Relaxed structures from a DFT study of SiMe3F adsorbed on α-quartz SiO2(0001) with 9.7 geminal silanols per nm²

They can include metastable forms and reference structures, such as a clean host or a free molecule. Learned potentials proposed many of the starting structures, and made any amorphous part.

A slab (C3FH37O84Si36), relaxed in r2SCAN+rVV10 with the first 56 atoms held:
161
Lattice="12.8783 0 0 -6.4392 11.153 0 0 0 30" pbc="T T F"
O 4.898 0.035 5
H 0.004 0.703 5.009
O 0.299 1.628 5
H 8.283 2.296 5.009
O 8.578 3.221 5
H 3.683 3.89 5.009
O 3.978 4.815 5
H -0.916 5.483 5.009
O -0.621 6.408 5
H 7.363 7.076 5.009
O 7.658 8.001 5
H 2.764 8.669 5.009
O 3.058 9.595 5
H -1.836 10.263 5.009
H 6.634 0.006 5.192
H 2.035 1.599 5.192
H 10.314 3.192 5.192
H 5.714 4.786 5.192
H 1.115 6.379 5.192
H -3.485 7.972 5.192
H 4.794 9.565 5.192
O 7.541 0.274 5.441
O 2.942 1.867 5.441
O -1.658 3.46 5.441
O 6.621 5.053 5.441
O 2.022 6.647 5.441
O -2.578 8.24 5.441
O 5.701 9.833 5.441
Si 4.106 0.968 6.098
Si -0.493 2.562 6.098
Si 7.786 4.155 6.098
Si 3.187 5.748 6.098
Si -1.413 7.341 6.098
Si 6.866 8.935 6.098
Si 2.267 10.528 6.098
O 9.677 0.513 6.697
O 5.077 2.107 6.697
O 0.478 3.7 6.697
O 8.757 5.293 6.697
O 4.157 6.887 6.697
O -0.442 8.48 6.697
O -5.042 10.073 6.697
O -0.869 1.538 7.291
O 7.41 3.131 7.291
O 2.81 4.724 7.291
O -1.789 6.317 7.291
O 6.49 7.911 7.291
O 1.891 9.504 7.291
O -2.709 11.097 7.291
Si 10.744 0.739 7.89
Si 6.144 2.333 7.89
Si 1.545 3.926 7.89
Si -3.054 5.519 7.89
Si 5.224 7.113 7.89
Si 0.625 8.706 7.89
Si -3.974 10.299 7.89
O 6.616 0.914 8.489
O 2.037 2.508 8.473
O 10.293 4.097 8.481
O 5.698 5.695 8.489
O 1.096 7.285 8.484
O -3.504 8.879 8.488
O 4.776 10.473 8.488
O 10.068 1.574 9.097
O 5.466 3.169 9.095
O 0.867 4.757 9.098
O 9.143 6.354 9.095
O 4.544 7.948 9.095
O -0.058 9.539 9.093
O -4.652 11.136 9.094
Si 1.752 1.481 9.687
Si 10.025 3.07 9.698
Si 5.427 4.662 9.701
Si 0.824 6.253 9.698
Si -3.776 7.848 9.701
Si 4.503 9.442 9.702
Si -0.1 11.032 9.7
O 0.294 1.712 10.334
O 4.883 0.087 10.368
O 8.571 3.273 10.374
O 3.973 4.868 10.375
O -0.63 6.458 10.37
O 7.653 8.062 10.382
O 3.049 9.649 10.376
O 7.474 0.106 10.828
O 2.882 1.71 10.822
O -1.712 3.322 10.815
O 6.568 4.895 10.824
O 1.965 6.491 10.818
O -2.634 8.079 10.823
O 5.643 9.677 10.825
Si 4.18 1.025 11.484
Si -0.414 2.623 11.466
Si 7.865 4.209 11.488
Si 3.263 5.808 11.483
Si -1.337 7.394 11.484
Si 6.941 8.998 11.493
Si 2.335 10.579 11.492
O 9.827 0.526 12.01
O 5.252 2.118 11.986
O 0.648 3.708 12.009
O 8.937 5.298 12
O 4.333 6.903 11.989
O -0.267 8.488 11.99
O -4.875 10.096 12.008
O -0.864 1.74 12.731
O 3.737 0.192 12.797
O 7.413 3.377 12.798
O 2.811 4.982 12.797
O -1.78 6.563 12.798
O 6.492 8.162 12.803
O 1.892 9.739 12.8
Si 10.771 0.878 13.283
Si 6.162 2.472 13.281
Si 1.572 4.065 13.292
Si -3.024 5.654 13.29
Si 5.244 7.253 13.284
Si 0.64 8.84 13.286
Si -3.95 10.442 13.294
O 6.902 1.223 13.994
O 2.348 2.82 13.979
O -2.281 4.412 14.012
O 5.984 6.002 13.993
O 1.373 7.591 14.007
O -3.199 9.187 13.991
O 5.056 10.778 14.005
H 6.495 0.352 14.175
H 8.897 1.61 14.246
H 1.904 1.987 14.23
H 10.209 3.53 14.185
H 5.576 5.132 14.175
H 0.969 6.717 14.181
H -3.607 8.319 14.181
H 4.644 9.911 14.184
H 0.624 0.038 14.294
O 1.587 0.171 14.334
O 9.853 1.786 14.297
H 4.281 3.175 14.271
O 5.237 3.368 14.291
H -0.283 4.726 14.336
O 0.662 4.965 14.314
H 7.977 6.364 14.282
O 8.931 6.554 14.3
H 3.361 7.949 14.279
O 4.316 8.142 14.299
H -1.24 9.55 14.273
O -0.285 9.741 14.292
F -0.242 2.295 15.308
Si -0.283 2.278 16.932
H 10.925 0.473 16.983
H 10.476 3.532 17.03
H 6.123 10.968 17.041
H 2.111 1.726 17.109
H 1.862 3.476 17.117
H -1.019 4.629 17.065
C 11.92 0.619 17.409
C -1.398 3.673 17.433
C 1.469 2.526 17.486
H 11.843 0.517 18.494
H -1.479 3.742 18.521
H 1.546 2.531 18.576

A slab (C3FH37O84Si36), relaxed in r2SCAN+rVV10 with the first 56 atoms held:
161
Lattice="12.8783 0 0 -6.4392 11.153 0 0 0 30" pbc="T T F"
O 4.898 0.035 5
H 0.004 0.703 5.009
O 0.299 1.628 5
H 8.283 2.296 5.009
O 8.578 3.221 5
H 3.683 3.89 5.009
O 3.978 4.815 5
H -0.916 5.483 5.009
O -0.621 6.408 5
H 7.363 7.076 5.009
O 7.658 8.001 5
H 2.764 8.669 5.009
O 3.058 9.595 5
H -1.836 10.263 5.009
H 6.634 0.006 5.192
H 2.035 1.599 5.192
H 10.314 3.192 5.192
H 5.714 4.786 5.192
H 1.115 6.379 5.192
H -3.485 7.972 5.192
H 4.794 9.565 5.192
O 7.541 0.274 5.441
O 2.942 1.867 5.441
O -1.658 3.46 5.441
O 6.621 5.053 5.441
O 2.022 6.647 5.441
O -2.578 8.24 5.441
O 5.701 9.833 5.441
Si 4.106 0.968 6.098
Si -0.493 2.562 6.098
Si 7.786 4.155 6.098
Si 3.187 5.748 6.098
Si -1.413 7.341 6.098
Si 6.866 8.935 6.098
Si 2.267 10.528 6.098
O 9.677 0.513 6.697
O 5.077 2.107 6.697
O 0.478 3.7 6.697
O 8.757 5.293 6.697
O 4.157 6.887 6.697
O -0.442 8.48 6.697
O -5.042 10.073 6.697
O -0.869 1.538 7.291
O 7.41 3.131 7.291
O 2.81 4.724 7.291
O -1.789 6.317 7.291
O 6.49 7.911 7.291
O 1.891 9.504 7.291
O -2.709 11.097 7.291
Si 10.744 0.739 7.89
Si 6.144 2.333 7.89
Si 1.545 3.926 7.89
Si -3.054 5.519 7.89
Si 5.224 7.113 7.89
Si 0.625 8.706 7.89
Si -3.974 10.299 7.89
O 6.636 0.914 8.473
O 2.014 2.505 8.482
O 10.298 4.101 8.489
O 5.694 5.691 8.484
O 1.095 7.286 8.487
O -3.504 8.879 8.487
O 4.776 10.473 8.49
O 10.066 1.575 9.095
O 5.466 3.163 9.098
O 0.864 4.761 9.095
O 9.145 6.354 9.095
O 4.542 7.946 9.094
O -0.052 9.543 9.094
O -4.649 11.135 9.097
Si 1.747 1.477 9.699
Si 10.027 3.068 9.701
Si 5.424 4.66 9.698
Si 0.824 6.255 9.701
Si -3.777 7.848 9.701
Si 4.499 9.439 9.7
Si -0.087 11.041 9.687
O 4.895 0.119 10.335
O 0.294 1.68 10.376
O 8.573 3.275 10.375
O 3.97 4.864 10.372
O -0.625 6.47 10.383
O 7.649 8.055 10.377
O 3.044 9.646 10.371
O 7.483 0.118 10.819
O 2.889 1.728 10.816
O -1.71 3.302 10.822
O 6.566 4.898 10.817
O 1.967 6.487 10.821
O -2.636 8.084 10.824
O 5.636 9.666 10.827
Si 4.186 1.029 11.467
Si -0.413 2.617 11.488
Si 7.863 4.215 11.483
Si 3.264 5.802 11.484
Si -1.338 7.407 11.493
Si 6.936 8.986 11.492
Si 2.34 10.586 11.484
O 9.853 0.526 11.985
O 5.249 2.113 12.011
O 0.659 3.707 11.999
O 8.933 5.311 11.988
O 4.333 6.897 11.988
O -0.278 8.507 12.008
O -4.888 10.084 12.009
O 3.738 0.145 12.732
O -0.866 1.786 12.799
O 7.412 3.39 12.796
O 2.818 4.974 12.799
O -1.787 6.571 12.803
O 6.492 8.148 12.801
O 1.895 9.757 12.798
Si 10.761 0.882 13.281
Si 6.173 2.474 13.293
Si 1.575 4.063 13.289
Si -3.036 5.662 13.283
Si 5.239 7.249 13.286
Si 0.647 8.853 13.295
Si -3.947 10.44 13.283
O 6.947 1.232 13.986
O 2.319 2.822 14.009
O -2.295 4.41 13.993
O 5.971 6 14.007
O 1.4 7.596 13.987
O -3.226 9.188 14.011
O 5.06 10.786 13.997
H 0.617 0.023 14.244
H 6.503 0.4 14.238
H 1.934 1.938 14.179
H 10.174 3.54 14.174
H 5.567 5.125 14.179
H 0.99 6.729 14.178
H -3.637 8.319 14.185
H 4.653 9.915 14.176
O 1.574 0.2 14.291
H 8.878 1.585 14.266
O 9.833 1.778 14.288
H 4.317 3.136 14.335
O 5.261 3.376 14.312
H -0.304 4.772 14.282
O 0.651 4.962 14.3
H 7.96 6.357 14.278
O 8.914 6.55 14.297
H 3.358 7.959 14.271
O 4.313 8.151 14.291
H -1.218 9.6 14.3
O -0.254 9.732 14.337
F 4.346 0.724 15.312
Si 4.325 0.759 16.936
H 2.278 2.133 17.01
H 3.722 3.149 17.032
H 6.694 0.101 17.099
H 6.525 1.86 17.064
H -2.264 9.458 17.125
H -3.868 10.192 17.059
C 3.29 2.222 17.413
C 6.095 0.939 17.463
C -2.863 10.303 17.472
H 3.212 2.312 18.499
H 6.186 0.968 18.551
H -2.934 10.238 18.56

A slab (C3FH37O84Si36), relaxed in r2SCAN+rVV10 with the first 56 atoms held:
161
Lattice="12.8783 0 0 -6.4392 11.153 0 0 0 30" pbc="T T F"
O 4.898 0.035 5
H 0.004 0.703 5.009
O 0.299 1.628 5
H 8.283 2.296 5.009
O 8.578 3.221 5
H 3.683 3.89 5.009
O 3.978 4.815 5
H -0.916 5.483 5.009
O -0.621 6.408 5
H 7.363 7.076 5.009
O 7.658 8.001 5
H 2.764 8.669 5.009
O 3.058 9.595 5
H -1.836 10.263 5.009
H 6.634 0.006 5.192
H 2.035 1.599 5.192
H 10.314 3.192 5.192
H 5.714 4.786 5.192
H 1.115 6.379 5.192
H -3.485 7.972 5.192
H 4.794 9.565 5.192
O 7.541 0.274 5.441
O 2.942 1.867 5.441
O -1.658 3.46 5.441
O 6.621 5.053 5.441
O 2.022 6.647 5.441
O -2.578 8.24 5.441
O 5.701 9.833 5.441
Si 4.106 0.968 6.098
Si -0.493 2.562 6.098
Si 7.786 4.155 6.098
Si 3.187 5.748 6.098
Si -1.413 7.341 6.098
Si 6.866 8.935 6.098
Si 2.267 10.528 6.098
O 9.677 0.513 6.697
O 5.077 2.107 6.697
O 0.478 3.7 6.697
O 8.757 5.293 6.697
O 4.157 6.887 6.697
O -0.442 8.48 6.697
O -5.042 10.073 6.697
O -0.869 1.538 7.291
O 7.41 3.131 7.291
O 2.81 4.724 7.291
O -1.789 6.317 7.291
O 6.49 7.911 7.291
O 1.891 9.504 7.291
O -2.709 11.097 7.291
Si 10.744 0.739 7.89
Si 6.144 2.333 7.89
Si 1.545 3.926 7.89
Si -3.054 5.519 7.89
Si 5.224 7.113 7.89
Si 0.625 8.706 7.89
Si -3.974 10.299 7.89
O 6.613 0.915 8.49
O 2.022 2.509 8.49
O 10.312 4.096 8.467
O 5.693 5.693 8.489
O 1.099 7.292 8.496
O -3.505 8.876 8.483
O 4.777 10.472 8.482
O 10.054 1.568 9.089
O 5.465 3.167 9.097
O 0.865 4.763 9.091
O 9.147 6.349 9.098
O 4.546 7.946 9.096
O -0.06 9.549 9.093
O -4.643 11.137 9.099
Si 1.755 1.479 9.706
Si 10.015 3.067 9.675
Si 5.416 4.661 9.702
Si 0.826 6.253 9.705
Si -3.773 7.845 9.697
Si 4.507 9.441 9.696
Si -0.094 11.04 9.708
O 8.552 3.299 10.311
O 4.91 0.118 10.414
O 0.295 1.685 10.369
O 3.961 4.862 10.372
O -0.631 6.457 10.373
O 7.65 8.048 10.37
O 3.057 9.645 10.375
O 7.498 0.119 10.819
O 2.892 1.72 10.832
O -1.742 3.287 10.815
O 6.549 4.897 10.832
O 1.965 6.484 10.831
O -2.631 8.086 10.816
O 5.652 9.682 10.811
Si 4.185 1.051 11.525
Si -0.43 2.624 11.468
Si 7.868 4.214 11.454
Si 3.254 5.783 11.499
Si -1.336 7.398 11.482
Si 6.946 8.995 11.476
Si 2.351 10.585 11.486
O 9.861 0.525 11.992
O 0.607 3.756 11.951
O 8.935 5.31 11.963
O 4.328 6.867 12.02
O -0.259 8.486 11.988
O -4.855 10.082 11.978
O 5.235 2.148 12.069
O 7.472 3.339 12.749
O 3.718 0.204 12.82
O -0.858 1.794 12.79
O 2.792 4.937 12.795
O -1.793 6.572 12.795
O 6.487 8.172 12.788
O 1.902 9.752 12.796
Si 10.778 0.883 13.28
Si 6.229 2.471 13.311
Si 1.513 4.061 13.263
Si -3.046 5.664 13.267
Si 5.255 7.253 13.292
Si 0.653 8.843 13.28
Si -3.962 10.434 13.287
O 6.937 1.19 13.998
O 2.141 2.785 14.001
O -2.306 4.415 13.982
O 6.027 6.03 14.015
O 1.387 7.598 14.005
O -3.208 9.182 13.985
O 5.08 10.783 13.988
H 1.743 1.907 14.145
H 6.524 0.316 14.155
H 10.168 3.544 14.167
H -0.35 4.82 14.245
H 5.661 5.139 14.205
H 0.979 6.72 14.16
H -3.619 8.315 14.173
H 4.669 9.914 14.171
O 1.519 0.132 14.303
H 8.905 1.566 14.295
O 9.857 1.772 14.3
O 0.606 5.007 14.256
H 7.944 6.367 14.253
O 8.902 6.553 14.275
H 3.38 7.953 14.298
O 4.333 8.154 14.303
H -1.23 9.556 14.267
O -0.275 9.744 14.284
H -5.872 11.076 14.266
O 5.477 3.441 14.382
H 4.829 3.073 15.007
H 3.156 5.279 15.388
H 0.927 3.229 16.366
C 3.403 5.356 16.449
F 3.971 2.622 16.476
H 4.44 5.69 16.53
H 2.769 6.139 16.872
Si 3.137 3.741 17.325
C 1.369 3.196 17.362
H 1.285 2.175 17.741
H 0.778 3.845 18.014
C 3.897 3.75 19.018
H 4.962 3.983 18.969
H 3.785 2.781 19.508
H 3.421 4.501 19.653

A slab (C3FH37O84Si36), relaxed in r2SCAN+rVV10 with the first 56 atoms held:
161
Lattice="12.8783 0 0 -6.4392 11.153 0 0 0 30" pbc="T T F"
O 4.898 0.035 5
H 0.004 0.703 5.009
O 0.299 1.628 5
H 8.283 2.296 5.009
O 8.578 3.221 5
H 3.683 3.89 5.009
O 3.978 4.815 5
H -0.916 5.483 5.009
O -0.621 6.408 5
H 7.363 7.076 5.009
O 7.658 8.001 5
H 2.764 8.669 5.009
O 3.058 9.595 5
H -1.836 10.263 5.009
H 6.634 0.006 5.192
H 2.035 1.599 5.192
H 10.314 3.192 5.192
H 5.714 4.786 5.192
H 1.115 6.379 5.192
H -3.485 7.972 5.192
H 4.794 9.565 5.192
O 7.541 0.274 5.441
O 2.942 1.867 5.441
O -1.658 3.46 5.441
O 6.621 5.053 5.441
O 2.022 6.647 5.441
O -2.578 8.24 5.441
O 5.701 9.833 5.441
Si 4.106 0.968 6.098
Si -0.493 2.562 6.098
Si 7.786 4.155 6.098
Si 3.187 5.748 6.098
Si -1.413 7.341 6.098
Si 6.866 8.935 6.098
Si 2.267 10.528 6.098
O 9.677 0.513 6.697
O 5.077 2.107 6.697
O 0.478 3.7 6.697
O 8.757 5.293 6.697
O 4.157 6.887 6.697
O -0.442 8.48 6.697
O -5.042 10.073 6.697
O -0.869 1.538 7.291
O 7.41 3.131 7.291
O 2.81 4.724 7.291
O -1.789 6.317 7.291
O 6.49 7.911 7.291
O 1.891 9.504 7.291
O -2.709 11.097 7.291
Si 10.744 0.739 7.89
Si 6.144 2.333 7.89
Si 1.545 3.926 7.89
Si -3.054 5.519 7.89
Si 5.224 7.113 7.89
Si 0.625 8.706 7.89
Si -3.974 10.299 7.89
O 6.636 0.914 8.472
O 2.014 2.505 8.482
O 10.298 4.101 8.489
O 5.694 5.691 8.484
O 1.095 7.286 8.487
O -3.504 8.879 8.487
O 4.776 10.473 8.49
O 10.066 1.575 9.095
O 5.466 3.163 9.098
O 0.863 4.761 9.095
O 9.144 6.355 9.095
O 4.541 7.946 9.093
O -0.052 9.543 9.094
O -4.65 11.134 9.097
Si 1.746 1.477 9.699
Si 10.026 3.068 9.701
Si 5.423 4.66 9.698
Si 0.824 6.255 9.701
Si -3.777 7.848 9.701
Si 4.499 9.439 9.7
Si -0.087 11.041 9.686
O 4.894 0.119 10.333
O 0.293 1.679 10.375
O 8.573 3.274 10.375
O 3.97 4.864 10.372
O -0.625 6.47 10.383
O 7.648 8.055 10.376
O 3.043 9.646 10.37
O 7.482 0.118 10.82
O 2.888 1.728 10.815
O -1.71 3.302 10.823
O 6.566 4.897 10.817
O 1.966 6.487 10.821
O -2.637 8.084 10.824
O 5.635 9.666 10.828
Si 4.186 1.029 11.466
Si -0.413 2.616 11.488
Si 7.863 4.214 11.483
Si 3.263 5.802 11.484
Si -1.338 7.407 11.493
Si 6.935 8.986 11.491
Si 2.339 10.586 11.484
O 9.852 0.525 11.985
O 5.249 2.113 12.01
O 0.659 3.705 12
O 8.933 5.309 11.988
O 4.333 6.896 11.988
O -0.279 8.507 12.008
O -4.89 10.085 12.008
O 3.737 0.145 12.731
O -0.866 1.785 12.799
O 7.411 3.389 12.796
O 2.818 4.974 12.798
O -1.787 6.57 12.802
O 6.492 8.148 12.801
O 1.894 9.756 12.798
Si 10.76 0.881 13.281
Si 6.171 2.474 13.293
Si 1.575 4.062 13.289
Si -3.036 5.661 13.283
Si 5.239 7.249 13.286
Si 0.647 8.852 13.295
Si -3.947 10.438 13.282
O 6.945 1.231 13.987
O 2.321 2.822 14.009
O -2.295 4.41 13.993
O 5.971 5.999 14.006
O 1.399 7.596 13.987
O -3.225 9.186 14.007
O 5.059 10.785 13.997
H 0.618 0.02 14.245
H 6.499 0.399 14.238
H 1.935 1.939 14.184
H 10.174 3.54 14.175
H 5.567 5.125 14.179
H 0.99 6.729 14.178
H -3.636 8.316 14.181
H 4.652 9.914 14.176
O 1.575 0.196 14.293
H 8.877 1.585 14.266
O 9.833 1.778 14.288
H 4.314 3.136 14.331
O 5.258 3.376 14.311
H -0.303 4.77 14.283
O 0.651 4.961 14.3
H 7.96 6.356 14.278
O 8.914 6.549 14.297
H 3.358 7.958 14.27
O 4.313 8.15 14.29
H -1.219 9.598 14.3
O -0.255 9.731 14.337
F 4.339 0.711 15.312
Si 4.295 0.71 16.936
H 2.077 1.777 17.019
H 3.358 2.991 17.048
H -3.653 9.92 17.015
H 6.728 0.367 17.129
H 6.329 2.088 17.099
H -1.965 9.408 17.076
C 3.064 2.008 17.423
C -2.674 10.157 17.435
C 6.019 1.116 17.489
H 2.974 2.08 18.51
H -2.739 10.063 18.522
H 6.092 1.15 18.578
